Relaxed structures: amorphous SiO2/HfO2 with an oxide layer of 75% Ga and 25% Po

Each slab has the added oxide between SiO2 below and HfO2 above. Learned potentials melted, quenched and relaxed it. DFT then relaxed only its middle, for up to 12 steps.

A slab (Ga6Hf24O109Po2Si24), relaxed in r2SCAN:
165
Lattice="10.5 0 0 0 10.5 0 0 0 29" pbc="T T F"
O 3.78 10.468 5.273
O 1.109 0.936 5.352
O 6.567 9.819 5.532
O 9.047 0.356 5.563
O 8.426 7.992 5.69
Si 2.573 0.771 6.033
Si 8.095 9.594 6.064
Si 10.237 1.318 6.187
O 10.096 2.97 6.197
O 6.473 6.124 6.189
Si 5.128 10.182 6.197
O 3.135 2.263 6.371
O 8.878 5.301 6.436
Si 7.968 6.648 6.546
O 5.051 3.951 6.717
O 5.435 1.147 6.879
O 4.681 8.892 7.083
Si 4.541 2.48 7.167
Si 9.962 4.317 7.159
Si 5.628 5.337 7.34
O 0.673 5.413 7.439
O 2.347 10.496 7.468
O 10.433 0.871 7.742
O 8.275 9.634 7.677
O 4.578 6.407 7.947
O 2.32 7.533 7.857
O 7.896 7.128 8.115
Si 3.906 7.888 8.096
Si 0.96 6.769 8.333
O 10.276 7.886 8.32
O 6.603 4.826 8.538
Si 1.273 0.52 8.573
O 9.624 3.639 8.606
Si 8.754 8.41 8.629
O 4.354 2.448 8.774
O 1.834 1.854 9.313
O 3.984 8.733 9.46
Si 3.088 2.744 9.774
O 2.743 4.299 9.797
O 0.99 9.95 9.774
O 1.2 6.334 9.9
Si 9.317 3.213 10.14
Si 6.722 4.587 10.128
O 8.715 8.938 10.123
O 8.791 1.699 10.195
O 5.201 0.377 10.553
O 5.995 3.196 10.573
O 8.231 4.354 10.619
Si 2.339 5.553 10.746
O 6.202 5.946 10.844
Si 4.314 9.524 10.814
Ga 8.857 0.053 10.935
O 3.659 6.446 10.971
Si 5.249 1.892 11.165
O 0.037 3.474 11.162
O 3.674 2.342 11.253
Si 1.274 9.762 11.381
O 2.896 10.002 11.505
Si 5.079 6.796 11.622
O 5.181 8.415 11.648
O 0.038 0.146 12.068
O 1.065 8.31 12.124
O 7.496 10.245 12.087
O 1.892 5.189 12.256
Ga 0.192 4.658 12.48
O 5.853 1.76 12.683
O 9.863 6.459 12.986
O 5.199 6.252 13.164
Si 6.987 0.672 13.273
Si 0.285 7.78 13.437
O 8.306 1.349 13.894
Ga 9.796 0.296 13.995
O 9.777 8.886 14.111
O 10.036 4.19 14.154
O 3.772 8.926 14.158
Po 4.278 2.918 14.408
O 6.117 10.307 14.351
Ga 8.984 5.674 14.458
Si 6.094 6.5 14.485
O 7.164 7.679 14.47
O 3.749 1.019 14.647
O 7.166 5.194 14.7
O 1.306 7.305 14.659
O 0.533 1.399 14.75
Si 4.594 10.123 14.881
Ga 3.121 7.578 15.115
O 6.054 2.627 15.204
O 4.946 6.637 15.631
O 9.414 6.704 15.901
Po 0.229 2.98 15.956
Ga 7.138 3.788 16.04
Hf 8.254 8.447 15.982
O 3.674 3.729 16.129
O 9.009 10.28 16.104
O 8.798 3.221 16.436
O 4.661 9.727 16.433
O 2.738 7.109 16.81
Hf 0.65 7.039 17.091
O 6.757 8.091 17.391
O 6.338 4.689 17.473
O 0.876 5.117 17.483
O 1.203 9.089 17.525
O 0.464 1.599 17.639
O 3.346 1.627 17.742
Hf 4.785 6.941 17.741
O 5.91 1.697 17.846
O 9.344 8.283 17.811
Hf 10.031 10.284 17.84
Hf 4.517 3.353 18.041
Hf 4.577 0.075 18.23
O 3.804 5.359 18.446
O 3.976 8.489 18.671
O 8.38 10.405 19.018
Hf 1.856 1.704 19.23
O 8.354 3.229 19.239
Hf 1.873 4.94 19.236
Hf 7.623 8.224 19.236
Hf 7.25 1.588 19.329
Hf 7.349 4.9 19.322
O 1.189 6.953 19.331
Hf 2.104 8.85 19.323
O 3.108 3.299 19.494
O 8.531 6.511 19.461
O 3.098 0.083 19.65
O 5.961 6.827 19.557
O 0.584 10.355 19.717
O 5.905 10.37 19.75
O 0.663 3.382 19.763
O 5.813 3.411 19.773
O 1.771 1.606 21.37
O 7.024 1.606 21.376
O 1.774 5.102 21.368
O 7.023 5.107 21.377
O 1.773 8.603 21.37
O 7.027 8.603 21.374
O 4.499 1.608 21.572
O 9.744 1.607 21.564
O 4.497 5.109 21.57
O 9.746 5.109 21.563
O 4.496 8.61 21.572
O 9.748 8.607 21.564
Hf 0.361 3.358 21.85
Hf 5.613 3.36 21.861
Hf 0.363 6.858 21.851
Hf 5.611 6.86 21.862
Hf 0.361 10.359 21.852
Hf 5.612 10.359 21.863
Hf 3.025 1.607 22.956
Hf 8.278 1.605 22.958
Hf 3.025 5.105 22.956
Hf 8.28 5.108 22.957
Hf 3.023 8.607 22.958
Hf 8.28 8.604 22.958
O 1.731 3.358 23.324
O 6.985 3.36 23.333
O 1.731 6.857 23.325
O 6.984 6.862 23.332
O 1.732 10.357 23.325
O 6.986 10.357 23.333
O 4.173 3.358 23.384
O 9.426 3.358 23.376
O 4.171 6.858 23.385
O 9.428 6.856 23.381
O 4.172 10.358 23.387
O 9.428 10.356 23.379

A slab (Ga6Hf24O109Po2Si24), relaxed in r2SCAN:
165
Lattice="10.5 0 0 0 10.5 0 0 0 29" pbc="T T F"
O 0.8 4.905 5.299
O 2.121 7.28 5.283
O 0.813 2.128 5.644
O 3.674 9.359 5.588
O 4.831 1.484 5.692
O 10.127 7.461 5.654
O 3.021 3.514 5.76
Si 0.868 6.426 5.867
O 6.137 9.443 5.923
Si 1.425 3.586 6.047
O 0.05 10.174 6.057
Si 4.831 10.38 6.167
Si 3.241 7.932 6.255
Si 4.372 2.923 6.448
O 5.405 4.219 6.433
O 4.287 6.705 6.439
Si 9.913 8.779 6.607
O 6.742 6.724 6.676
Si 0.687 0.964 6.794
O 8.355 8.876 6.837
Si 6.857 8.357 6.919
Si 5.452 5.758 7.046
O 2.126 0.716 7.537
O 1.055 6.288 7.485
O 1.073 3.748 7.623
O 2.691 8.242 7.772
O 4.603 10.493 7.759
O 10.264 1.556 8.018
O 4.023 2.496 7.991
O 0.096 8.623 8.07
Si 3.498 0.993 8.389
Si 1.317 7.613 8.375
O 6.269 8.581 8.405
O 5.309 5.519 8.653
Si 0.381 2.865 8.777
O 9.712 3.661 9.588
O 3.47 0.694 9.942
Si 6.767 8.459 9.936
O 1.296 2.245 9.968
O 1.352 7.504 9.969
Si 5.691 5.635 10.202
O 6.645 6.93 10.431
O 8.254 9.035 10.353
O 6.447 4.264 10.534
O 5.691 9.388 10.725
O 9.839 0.648 10.87
O 5.777 1.736 10.976
Si 9.364 3.709 11.172
O 4.457 5.712 11.218
Si 0.611 1.577 11.307
O 1.943 5.475 11.358
Ga 3.35 1.498 11.532
Si 1.62 7.075 11.505
Si 8.789 10.08 11.494
Si 5.896 0.233 11.58
O 8.114 2.79 11.617
Si 6.527 3.07 11.594
O 9.207 5.225 11.623
O 3.474 3.27 11.782
Si 3.296 4.838 11.974
O 0.02 2.925 12.07
O 7.401 0.154 12.165
O 1.738 0.925 12.22
O 2.699 8.061 12.188
O 0.318 7.111 12.474
O 4.557 0.176 12.554
O 9.582 9.503 12.781
Si 9.657 6.084 12.932
O 5.964 3.341 13.063
Ga 3.952 8.938 13.108
O 8.36 6.968 13.324
O 3.256 5.29 13.538
O 5.118 7.617 13.731
O 10.09 5.067 14.118
O 9.178 1.154 14.303
Si 9.681 10.118 14.271
Hf 7.045 7.662 14.518
O 6.379 9.71 14.714
Po 10.035 3.009 14.805
Ga 6.322 3.75 14.764
O 6.265 5.638 14.829
O 3.504 9.565 14.839
Hf 4.342 6.04 14.948
O 0.668 10.077 14.912
O 8.795 9.108 15.2
O 8.099 3.501 15.367
O 6.038 2.128 15.773
O 4.291 4.222 15.876
Po 5.282 0.165 15.96
Hf 1.942 9.135 15.966
O 1.538 2.375 16.107
O 4.104 7.331 16.518
O 1.135 7.435 16.462
O 7.356 7.517 16.473
Ga 2.89 3.469 16.679
O 9.657 2.363 16.924
Ga 8.329 9.222 16.974
Hf 7.622 2.513 17.195
O 7.131 0.272 17.312
O 6.931 4.449 17.579
O 2.189 10.22 17.625
Hf 0.805 1.454 17.835
O 2.133 4.946 17.752
O 9.864 10.318 17.76
O 9.528 5.604 18.031
Ga 7.637 6.385 17.95
Si 4.708 7.607 18.014
O 5.299 9.175 17.991
Hf 0.842 6.493 18.142
O 2.876 2.427 18.287
O 5.826 6.578 18.58
O 8.524 8.103 18.552
O 5.843 2.155 18.768
O 3.36 7.681 18.953
Hf 6.045 0.219 19.244
O 8.199 2.804 19.154
O 0.553 2.83 19.299
Hf 6.115 4.141 19.41
O 0.77 8.12 19.367
Hf 2.409 3.923 19.522
Hf 2.509 9.404 19.535
Hf 9.505 4.171 19.559
Hf 9.639 9.412 19.555
O 4.252 4.71 19.9
O 4.172 0.037 20.034
O 0.85 0.143 19.973
O 0.855 5.317 20.008
O 7.756 5.301 20.024
O 7.848 10.484 20.04
O 2.537 4.071 21.652
O 6.034 4.073 21.654
O 9.536 4.067 21.656
O 2.536 9.319 21.668
O 6.034 9.32 21.668
O 9.535 9.316 21.667
O 2.536 1.345 21.855
O 6.039 1.345 21.858
O 9.537 1.34 21.86
O 2.535 6.597 21.853
O 6.041 6.597 21.858
O 9.538 6.595 21.854
Hf 0.786 5.482 22.138
Hf 4.287 5.485 22.138
Hf 7.789 5.483 22.141
Hf 0.788 0.231 22.151
Hf 4.287 0.232 22.151
Hf 7.785 0.23 22.153
Hf 2.538 2.821 23.237
Hf 6.037 2.821 23.239
Hf 9.537 2.816 23.24
Hf 2.537 8.064 23.247
Hf 6.039 8.066 23.249
Hf 9.538 8.063 23.247
O 0.789 4.111 23.609
O 4.283 4.113 23.609
O 7.783 4.11 23.611
O 0.787 9.358 23.623
O 4.285 9.358 23.623
O 7.782 9.357 23.625
O 0.787 1.673 23.67
O 4.287 1.674 23.668
O 7.787 1.671 23.673
O 0.786 6.917 23.669
O 4.287 6.918 23.667
O 7.792 6.917 23.672

A slab (Ga6Hf24O109Po2Si24), relaxed in r2SCAN:
165
Lattice="10.5 0 0 0 10.5 0 0 0 29" pbc="T T F"
O 8.537 1.519 5.255
O 7.627 9.33 5.292
O 7.318 6.586 5.357
O 8.149 4.062 5.53
O 9.685 7.836 5.487
O 0.241 3.421 5.598
O 1.026 5.926 5.761
Si 9.214 2.897 5.914
O 5.529 4.662 5.902
Si 8.112 7.9 5.922
Si 7.677 0.293 5.986
O 2.837 4.144 6.149
Si 7.079 5.138 6.092
Si 0.442 7.311 6.34
O 6.146 0.677 6.419
Si 1.261 4.443 6.399
O 1.574 8.473 6.606
Si 4.309 4.074 6.828
O 4.557 2.524 7.14
O 8.451 0.153 7.404
O 9.367 2.627 7.512
O 7.882 7.853 7.543
Si 5.653 1.527 7.739
O 7.405 5.312 7.683
O 10.353 6.924 7.791
O 3.285 7.091 7.904
O 0.984 4.418 8.019
Si 2.449 8.462 7.989
Si 8.473 1.536 8.272
O 7.002 2.208 8.342
O 4.376 4.827 8.262
O 3.362 9.729 8.337
Si 7.291 6.694 8.532
O 5.745 7.101 8.68
Si 4.351 6.326 8.838
O 5.188 0.71 9.046
O 1.379 8.635 9.148
Si 0.071 7.702 9.215
Si 0.647 3.835 9.5
O 8.967 0.991 9.707
O 0.928 2.249 9.669
Si 3.998 10.343 9.696
O 8.218 6.47 9.838
O 9.469 8.765 9.757
O 9.635 4.198 10.028
O 0.704 6.554 10.144
O 3.601 6.355 10.322
O 3.026 0.85 10.513
O 1.84 4.39 10.482
Si 9.573 10.214 10.493
O 4.468 9.146 10.668
Si 2.071 5.948 10.797
Si 1.521 1.311 10.857
Si 8.655 5.233 10.856
O 0.603 10.491 10.89
O 7.236 4.656 11.356
O 8.809 10.127 11.896
O 9.559 5.82 12.082
Ga 5.064 8.311 12.1
O 1.431 1.958 12.341
O 1.811 6.281 12.354
O 6.848 8.412 12.386
Ga 6.025 4.893 12.684
Si 7.75 9.598 12.945
Si 0.392 5.743 13.018
O 5.049 6.573 12.98
O 4.761 3.701 13.072
O 6.784 0.327 13.39
O 0.673 4.226 13.425
Si 1.091 2.716 13.729
O 4.306 8.918 13.802
O 7.202 5.023 14.13
O 0.158 6.603 14.326
O 8.618 9.089 14.282
O 10.221 2.105 14.421
Ga 4.148 3.055 14.606
Ga 5.049 7.387 14.64
O 2.364 2.613 14.729
Ga 10.245 8.239 14.807
Si 6.421 0.882 14.867
O 1.257 9.284 14.897
O 4.897 1.401 15.063
O 7.486 2.122 15.114
Po 3.114 9.655 15.413
Si 9.073 2.183 15.55
O 6.528 7.201 15.77
O 6.529 10.131 15.896
Po 6.865 5.01 16.03
O 4.854 4.207 16.089
O 3.858 7.801 16.09
Ga 7.739 8.784 16.057
O 9.096 3.579 16.435
O 9.341 7.83 16.359
O 9.257 0.874 16.479
O 2.993 9.622 17.798
O 3.1 2.312 18.037
O 8.203 9.239 17.999
O 5.644 2.288 18.12
O 3.166 5.781 18.062
O 5.664 5.85 18.073
O 0.411 5.869 18.114
O 8.369 5.857 18.055
Hf 4.31 7.537 18.221
O 0.325 9.289 18.172
O 5.447 9.33 18.239
Hf 9.658 0.427 18.327
O 0.151 2.316 18.286
Hf 4.28 4.053 18.29
Hf 9.726 4.211 18.27
Hf 9.581 7.546 18.386
Hf 4.3 0.639 18.482
O 8.072 0.731 19.535
O 8.121 3.864 19.475
Hf 1.699 2.346 19.621
Hf 1.786 5.846 19.613
Hf 6.986 5.85 19.607
Hf 6.913 9.298 19.593
Hf 1.732 9.367 19.615
Hf 6.852 2.335 19.687
O 2.917 7.686 19.669
O 2.87 4.056 19.827
O 2.905 0.589 19.921
O 8.128 7.588 19.877
O 5.578 4.112 20.036
O 5.607 7.518 20.018
O 0.38 0.538 20.096
O 5.583 0.584 20.112
O 0.371 4.145 20.075
O 0.405 7.577 20.089
O 6.758 2.331 21.735
O 6.756 5.835 21.738
O 6.755 9.342 21.734
O 1.51 2.326 21.756
O 1.509 5.831 21.759
O 1.51 9.333 21.757
O 4.229 2.333 21.939
O 9.483 2.328 21.943
O 4.226 5.835 21.935
O 9.483 5.832 21.946
O 4.227 9.334 21.937
O 9.483 9.331 21.941
Hf 0.101 0.58 22.238
Hf 5.346 0.584 22.218
Hf 0.098 4.08 22.24
Hf 5.345 4.084 22.219
Hf 0.099 7.582 22.24
Hf 5.344 7.586 22.216
Hf 2.765 2.33 23.338
Hf 8.006 2.329 23.324
Hf 2.765 5.832 23.338
Hf 8.006 5.832 23.325
Hf 2.765 9.332 23.339
Hf 8.006 9.333 23.322
O 1.47 0.584 23.715
O 6.714 0.589 23.694
O 1.468 4.081 23.715
O 6.713 4.086 23.692
O 1.469 7.583 23.715
O 6.714 7.591 23.688
O 3.914 0.581 23.755
O 9.156 0.579 23.757
O 3.912 4.084 23.753
O 9.152 4.079 23.756
O 3.913 7.582 23.754
O 9.153 7.583 23.758

A slab (Ga6Hf24O109Po2Si24), relaxed in r2SCAN:
165
Lattice="10.5 0 0 0 10.5 0 0 0 29" pbc="T T F"
O 0.289 7.352 5.359
O 8.168 8.371 5.358
O 7.539 0.433 5.518
O 5.524 9.154 5.489
O 8.546 5.795 5.567
O 2.95 8.216 5.564
O 7.878 3.098 5.893
Si 9.219 7.242 5.892
Si 7.068 9.426 5.96
O 3.415 0.221 6.22
Si 4.06 9.236 6.219
O 9.895 1.526 6.287
O 10.325 4.081 6.264
Si 1.636 7.568 6.286
Si 8.265 1.59 6.395
O 1.94 2.366 6.413
Si 8.732 4.411 6.386
Si 0.412 2.685 6.829
O 2.099 6.208 7.059
Si 2.875 1.327 7.264
O 9.375 7.399 7.51
O 1.203 8.597 7.476
O 7.112 9.356 7.592
O 4.313 8.902 7.77
O 4.19 2.051 7.91
O 8.316 4.594 7.93
O 7.849 1.303 7.974
O 6.347 6.744 8.034
O 9.588 9.929 8.223
Si 10.303 8.498 8.273
O 1.874 0.763 8.454
O 0.317 2.795 8.458
O 5.764 4.244 8.459
O 3.12 4.274 8.484
Si 2.657 5.803 8.533
Si 6.955 5.291 8.59
Si 5.11 7.714 8.586
Si 8.041 10.284 8.559
Si 4.426 3.384 8.812
O 3.954 6.67 8.989
Si 1.008 1.706 9.463
O 1.563 5.976 9.678
O 0.027 8.066 9.817
O 5.555 8.468 9.936
O 7.495 10.179 10.065
O 7.224 5.514 10.169
O 4.624 2.996 10.35
O 0.19 0.753 10.542
Si 0.507 6.736 10.617
O 1.775 2.474 10.707
O 9.758 5.735 10.757
Si 6.103 9.754 10.81
O 5.006 0.452 10.872
Si 8.316 5.503 11.38
Si 5.04 1.964 11.515
Si 0.883 1.587 11.817
O 1.103 7.036 12.086
O 6.472 2.136 12.173
O 8.25 4.149 12.222
Po 5.797 7.001 12.232
O 6.258 9.056 12.246
O 7.789 6.725 12.338
O 3.946 2.338 12.706
O 10.305 2.344 12.653
O 1.872 0.812 12.876
O 5.508 4.869 13.073
Ga 6.776 3.479 13.345
Ga 9.58 3.666 13.556
Si 1.141 6.253 13.552
O 10.431 5.229 13.683
O 2.612 5.57 13.686
Si 3.072 1.467 13.773
O 5.46 7.336 14.12
O 3.981 0.316 14.431
Hf 4.049 4.386 14.417
O 8.15 3.382 14.667
O 1.032 7.392 14.71
Po 3.279 8.883 14.682
O 2.655 2.703 14.827
O 5.552 3.027 14.926
O 9.548 9.895 15.276
O 10.445 1.945 15.441
O 1.84 9.767 15.702
Ga 0.321 8.711 15.752
Si 9.449 0.83 15.959
O 7.842 1.135 15.986
Hf 6.029 7.024 16.036
O 4.453 5.357 16.065
O 7.332 5.37 16.115
O 4.327 8.325 16.223
Ga 1.377 2.742 16.275
Hf 6.868 2.991 16.383
O 0.283 4.392 16.4
O 7.15 8.613 16.412
Ga 8.978 4.902 16.711
Hf 7.291 10.206 17.494
O 6.049 1.471 17.607
O 0.053 8.617 17.568
O 9.533 0.646 17.713
O 1.686 1.463 17.652
O 2.503 3.868 17.656
O 8.602 3.318 17.763
O 9.617 6.186 17.875
O 2.485 6.481 17.944
O 5.598 6.729 17.995
O 5.943 3.943 18.06
Hf 0.927 5.241 18.151
Hf 4.216 5.151 18.201
O 2.685 9.589 18.372
O 5.531 9.629 18.351
Ga 0.824 10.222 18.38
Si 4.109 9.97 19.018
O 7.904 9.002 19.082
Hf 9.432 2.196 19.248
Hf 5.742 2.427 19.34
Hf 2.245 2.505 19.316
Hf 9.504 7.692 19.313
O 0.518 3.618 19.369
Hf 2.372 7.782 19.52
Hf 6.143 7.83 19.517
O 4.016 3.525 19.609
O 4.094 0.979 19.682
O 7.618 1.473 19.807
O 0.632 1.085 19.865
O 4.071 6.274 19.932
O 0.717 6.379 19.884
O 7.694 6.586 19.932
O 0.631 8.921 19.86
O 4.179 8.8 20.13
O 2.394 2.281 21.538
O 5.89 2.277 21.536
O 9.393 2.275 21.536
O 2.386 7.529 21.532
O 5.893 7.526 21.534
O 9.395 7.526 21.534
O 2.391 5.002 21.727
O 5.893 5.001 21.728
O 9.393 4.998 21.723
O 2.393 10.254 21.729
O 5.892 10.251 21.726
O 9.393 10.25 21.725
Hf 0.643 0.871 22.019
Hf 4.143 0.871 22.02
Hf 7.643 0.868 22.018
Hf 0.641 6.12 22.016
Hf 4.142 6.118 22.015
Hf 7.644 6.117 22.017
Hf 2.392 3.535 23.12
Hf 5.892 3.533 23.119
Hf 9.393 3.534 23.118
Hf 2.391 8.783 23.116
Hf 5.892 8.783 23.116
Hf 9.393 8.782 23.117
O 0.643 2.243 23.492
O 4.143 2.244 23.493
O 7.642 2.242 23.488
O 0.64 4.684 23.545
O 4.142 4.685 23.546
O 7.644 4.684 23.546
O 0.642 7.492 23.49
O 4.138 7.493 23.483
O 7.644 7.492 23.486
O 0.641 9.934 23.546
O 4.143 9.933 23.546
O 7.641 9.933 23.545

A slab (Ga6Hf24O109Po2Si24), relaxed in r2SCAN:
165
Lattice="10.5 0 0 0 10.5 0 0 0 29" pbc="T T F"
O 8.62 4.161 5.242
O 5.714 4.137 5.434
O 0.747 5.16 5.4
O 2.702 7.331 5.527
O 5.277 7.773 5.713
O 3.892 2.138 5.862
Si 7.195 4.681 5.912
O 7.341 6.293 5.851
O 3.81 9.864 6.039
Si 10.064 4.243 6.061
O 3.202 4.806 6.15
Si 2.022 5.938 6.116
Si 4.367 3.67 6.284
Si 3.845 8.242 6.281
O 0.061 2.708 6.41
O 7.486 8.92 6.5
Si 6.628 7.547 6.567
O 9.301 0.423 6.68
Si 3.911 0.792 6.82
Si 8.727 9.537 7.331
O 7.202 4.192 7.45
O 9.757 8.275 7.413
Si 9.943 1.676 7.535
O 9.688 4.899 7.513
O 1.394 6.51 7.499
O 2.667 0.768 7.83
O 5.21 1.019 7.816
O 4.679 3.568 7.874
O 3.847 7.892 7.885
O 6.277 7.185 8.134
Si 0.535 7.675 8.22
Si 8.517 4.153 8.37
O 8.979 2.593 8.486
O 1.433 8.998 8.463
O 0.371 0.977 8.666
Si 5.148 2.332 8.802
O 8.257 10.079 8.781
Si 1.675 0.043 8.867
Si 4.896 7.31 8.992
O 6.542 2.605 9.571
O 0.109 6.928 9.602
O 8.645 4.787 9.833
O 4.589 5.956 9.785
O 4.046 2.347 10.013
O 4.999 8.556 10.027
Si 8.274 9.899 10.412
O 1.865 0.077 10.481
O 1.126 4.558 10.87
Si 0.542 6.055 10.898
O 9.809 9.894 10.908
O 7.551 0.683 11.046
O 7.383 8.654 11.036
Si 6.989 2.15 11.058
O 6.801 5.417 11.233
Si 5.243 5.7 11.255
Si 5.79 8.511 11.441
Si 0.585 0.236 11.519
Si 8.304 4.857 11.46
Si 4.17 2.842 11.56
O 1.662 7.037 11.621
O 8.049 3.187 11.714
O 9.656 5.898 11.847
O 0.245 1.743 11.925
O 4.447 4.451 11.868
O 5.635 2.188 12.017
O 5.22 7.089 12.095
Ga 1.214 3.278 12.219
O 2.883 2.519 12.411
O 5.243 9.566 12.497
O 0.986 9.842 12.849
Po 2.113 8.235 13.164
O 8.173 4.979 13.315
O 0.771 4.24 13.821
O 7.254 0.049 14.04
Po 6.775 3.618 14.048
Hf 9.761 5.952 14.216
O 0.742 7.331 14.233
O 3.463 0.017 14.446
Hf 5.346 9.785 14.446
O 4.802 7.93 14.947
O 8.497 7.214 14.984
O 8.262 2.76 15.107
O 5.735 1.873 15.255
O 5.984 4.985 15.316
O 2.608 2.47 15.455
Hf 7.851 0.852 15.628
Si 2.813 0.878 15.653
Hf 1.545 4.102 15.693
O 2.92 5.482 15.715
O 10.167 5.105 16.016
Hf 4.671 6.268 16.007
O 1.468 0.246 16.2
Ga 8.169 8.444 16.181
O 6.593 9.566 16.25
O 9.242 9.994 16.363
O 4.071 0.74 16.794
Si 5.321 1.813 16.811
O 6.743 1.273 17.465
Ga 0.255 10.253 17.451
O 0.854 3.582 17.713
O 4.908 3.025 17.809
Ga 9.734 4.595 17.775
O 5.131 5.732 17.882
O 7.739 7.962 17.897
O 4.448 8.373 18.026
O 8.077 3.747 18.078
O 1.316 8.899 18.18
Hf 6.393 9.627 18.424
O 10.126 1.126 18.541
Ga 6.347 4.399 18.582
Ga 3.144 9.694 18.691
O 9.902 6.068 18.89
O 2.49 0.937 19.064
O 4.847 0.153 19.25
O 2.699 6.174 19.314
O 7.764 0.1 19.431
Hf 1.064 2.371 19.386
Hf 8.211 1.971 19.462
Hf 4.533 6.954 19.51
Hf 1.11 7.365 19.546
Hf 4.339 2.022 19.631
Hf 8.186 7.094 19.643
O 6.623 5.767 19.808
O 6.303 2.949 19.956
O 6.337 8.335 20.038
O 9.812 3.145 20.092
O 2.827 3.256 20.067
O 9.808 8.298 20.127
O 2.888 8.531 20.139
O 1.084 1.979 21.703
O 4.582 1.985 21.7
O 8.091 1.979 21.703
O 1.087 7.229 21.711
O 4.586 7.233 21.708
O 8.095 7.228 21.711
O 1.085 4.507 21.904
O 4.587 4.511 21.896
O 8.088 4.508 21.9
O 1.083 9.757 21.906
O 4.585 9.759 21.9
O 8.087 9.755 21.905
Hf 2.836 3.397 22.184
Hf 6.336 3.398 22.183
Hf 9.837 3.394 22.188
Hf 2.833 8.645 22.193
Hf 6.335 8.646 22.192
Hf 9.837 8.643 22.197
Hf 1.084 0.734 23.291
Hf 4.584 0.734 23.285
Hf 8.085 0.732 23.289
Hf 1.087 5.98 23.295
Hf 4.588 5.981 23.29
Hf 8.09 5.979 23.294
O 2.833 2.029 23.659
O 6.333 2.028 23.655
O 9.834 2.028 23.664
O 2.84 4.834 23.712
O 6.337 4.835 23.711
O 9.836 4.833 23.716
O 2.835 7.277 23.667
O 6.338 7.277 23.664
O 9.84 7.275 23.673
O 2.835 10.089 23.715
O 6.333 10.088 23.713
O 9.833 10.086 23.719
